Relaxed structures from a DFT study of gaseous RhCp(CO)(NMe3); name: carbonyl(cyclopentadienyl)(trimethylamine)rhodium

They can include metastable forms and fragments. An ion may have rearranged or come apart. Learned potentials proposed many of the starting structures.

The neutral form of RhCp(CO)(NMe3) (9 C, 14 H, 1 N, 1 O and 1 Rh atoms, singlet), relaxed in ωB97X-D3(BJ):
26
pbc="F F F"
Rh -0.747 0.546 -0.066
C -0.452 2.711 0.649
C -1.772 2.19 0.905
C -1.678 1.186 1.936
C -0.31 0.971 2.174
C 0.45 1.916 1.376
H -0.203 3.53 -0.025
H -2.701 2.606 0.514
H -2.511 0.658 2.399
H 0.113 0.256 2.88
H 1.534 2.025 1.387
C -1.825 0.208 -1.493
O -2.503 -0.017 -2.403
C 1.176 -0.778 -1.987
N 0.615 -1.041 -0.648
C 1.725 -1.112 0.319
C -0.082 -2.342 -0.658
H 0.368 -0.752 -2.728
H 1.677 0.198 -1.984
H 1.9 -1.568 -2.267
H 2.257 -0.153 0.335
H 1.325 -1.313 1.321
H 2.432 -1.917 0.041
H -0.515 -2.528 0.333
H -0.895 -2.321 -1.394
H 0.621 -3.158 -0.916

The cation of RhCp(CO)(NMe3) (9 C, 14 H, 1 N, 1 O and 1 Rh atoms, charge +1, doublet), relaxed in ωB97X-D3(BJ):
26
pbc="F F F"
Rh -0.667 0.57 -0.067
C -0.244 2.635 0.723
C -1.641 2.354 0.714
C -1.89 1.269 1.635
C -0.644 0.85 2.161
C 0.379 1.655 1.551
H 0.26 3.408 0.144
H -2.402 2.911 0.167
H -2.866 0.85 1.879
H -0.489 0.042 2.876
H 1.446 1.589 1.761
C -2.046 0.055 -1.31
O -2.923 -0.192 -1.982
C 1.126 -0.745 -2.029
N 0.697 -0.985 -0.629
C 1.897 -0.985 0.241
C 0.047 -2.315 -0.533
H 0.259 -0.796 -2.701
H 1.587 0.249 -2.11
H 1.861 -1.508 -2.338
H 2.417 -0.023 0.152
H 1.597 -1.146 1.284
H 2.585 -1.792 -0.063
H -0.303 -2.479 0.494
H -0.81 -2.364 -1.217
H 0.765 -3.108 -0.805

The anion of RhCp(CO)(NMe3) (9 C, 14 H, 1 N, 1 O and 1 Rh atoms, charge -1, doublet), relaxed in ωB97X-D3(BJ):
26
pbc="F F F"
Rh -0.943 0.799 -0.416
C -0.622 2.832 1.095
C -1.942 2.389 1.386
C -1.861 1.084 1.946
C -0.488 0.715 1.996
C 0.283 1.8 1.469
H -0.35 3.788 0.643
H -2.862 2.94 1.177
H -2.703 0.469 2.27
H -0.094 -0.213 2.414
H 1.372 1.85 1.405
C -1.616 0.632 -2.076
O -2.042 0.504 -3.168
C 1.001 -1.27 -2.141
N 0.776 -1.142 -0.711
C 2.011 -0.846 -0.012
C 0.116 -2.317 -0.171
H 0.047 -1.459 -2.651
H 1.404 -0.325 -2.534
H 1.71 -2.098 -2.376
H 2.428 0.098 -0.393
H 1.811 -0.718 1.061
H 2.77 -1.654 -0.141
H -0.094 -2.162 0.897
H -0.847 -2.457 -0.682
H 0.733 -3.239 -0.289

The neutral form of Rh(CO)(NMe3) (4 C, 9 H, 1 N, 1 O and 1 Rh atoms, doublet), relaxed in ωB97X-D3(BJ):
16
pbc="F F F"
Rh -0.577 1.803 0.381
C -1.143 3.519 0.712
O -1.5 4.593 0.914
C 0.793 -0.808 1.124
N 0.089 -0.267 -0.049
C 0.995 -0.252 -1.209
C -1.087 -1.1 -0.351
H 1.137 -1.845 0.935
H 1.663 -0.179 1.356
H 0.12 -0.806 1.992
H 0.473 0.17 -2.079
H 1.868 0.377 -0.988
H 1.34 -1.276 -1.454
H -0.784 -2.141 -0.578
H -1.768 -1.103 0.511
H -1.621 -0.684 -1.216

The cation of Rh(CO)(NMe3) (4 C, 9 H, 1 N, 1 O and 1 Rh atoms, charge +1, triplet), relaxed in ωB97X-D3(BJ):
16
pbc="F F F"
Rh -0.539 1.731 0.336
C -1.141 3.58 0.717
O -1.486 4.629 0.936
C 0.785 -0.794 1.14
N 0.089 -0.264 -0.057
C 1.008 -0.271 -1.22
C -1.104 -1.093 -0.353
H 1.11 -1.834 0.969
H 1.669 -0.179 1.358
H 0.104 -0.775 2.003
H 0.491 0.13 -2.104
H 1.889 0.349 -1
H 1.343 -1.298 -1.442
H -0.81 -2.137 -0.55
H -1.789 -1.077 0.507
H -1.62 -0.698 -1.24

The anion of Rh(CO)(NMe3) (4 C, 9 H, 1 N, 1 O and 1 Rh atoms, charge -1, singlet), relaxed in ωB97X-D3(BJ):
16
pbc="F F F"
Rh -0.189 -0.044 1.923
C -0.361 -0.086 3.67
O -0.477 -0.115 4.847
C -1.184 0.59 -0.875
N 0.03 0.008 -0.307
C 1.196 0.827 -0.635
C 0.214 -1.363 -0.781
H -2.051 -0.016 -0.577
H -1.326 1.601 -0.469
H -1.125 0.637 -1.988
H 1.055 1.838 -0.229
H 1.349 0.883 -1.739
H 2.088 0.396 -0.16
H 1.106 -1.795 -0.306
H -0.652 -1.969 -0.483
H 0.329 -1.392 -1.89
